Crystal record: Zn4Hf4BiSb3 (I4mm)

Zn4Hf4BiSb3 was modelled from MgHfBi (P4/nmm; itself a constructed crystal) by replacing Mg by Zn, then replacing 75% of the Bi by Sb in an ordered pattern.

Method
r2SCAN: meta-GGA DFT (our DFT code), gave the structure
PBEsol: plane-wave DFT (our DFT code), relaxed for itself
PET-OMAD-S: machine-learned potential, relaxed for itself
BEEF-vdW: plane-wave DFT (VASP), at the r2SCAN geometry

Computing times, on virtual CPUs of a shared Intel Xeon server
Method | k-points | One run
r2SCAN (our DFT code) | 6×6×6 | 5 min on 2 CPUs
PBEsol (our DFT code) | 6×6×6 | 3.7 min on 2 CPUs
BEEF-vdW (VASP) | 6×6×6 | not given
HSE06 (our DFT code) | 6×6×6 | 4.5 min on 16 CPUs
PET-OMAD-S | n/a | 1.7 s on 1 CPU
One run is the wall time to compute the 12-atom cell from scratch, at fixed geometry with those k-points, plus any analysis of its bands, orbitals and charges, which differs between methods.

BEEF-vdW is a GGA with nonlocal correlation for dispersion forces, fitted with surface chemistry in mind. The density of states is a broadened average over interpolated bands, and can be 20% or more from the value at the Fermi level itself.

Structure
data_Zn4Hf4BiSb3
_symmetry_space_group_name_H-M 'I4mm'
_symmetry_Int_Tables_number 107
_cell_length_a 6.111
_cell_length_b 6.111
_cell_length_c 13.72
_cell_angle_alpha 90
_cell_angle_beta 90
_cell_angle_gamma 90
loop_
_atom_site_label
_atom_site_fract_x
_atom_site_fract_y
_atom_site_fract_z
Zn1 0 0 0.8978
Zn2 0 0 0.3902
Zn3 0 0.5 0.1049
Hf1 0.2499 0.2499 0.2511
Sb1 0 0 0.0973
Bi1 0 0 0.5911
Sb2 0 0.5 0.4047

Properties
Method | Formation energy (eV/atom) | Volume per atom (Å³) | Bulk modulus (GPa) | Density of states within 0.4 eV of E_F (states/eV per atom)
r2SCAN | −0.331 | 21.34 | n/a | 0.36
PBEsol | −0.314 | 20.77 | n/a | 0.39
PET-OMAD-S | −0.288 | 20.87 | 82 | n/a
BEEF-vdW | n/a | n/a | n/a | 0.40

It has no band gap in r2SCAN, and the states at the Fermi level are mainly Hf d. It has none in HSE06 either.

Stability
At 0 K, r2SCAN finds no imaginary vibration at the zone centre. Its r2SCAN energy of mixing from ZnHfBi and ZnHfSb in the P4/nmm structure is +4 meV/atom.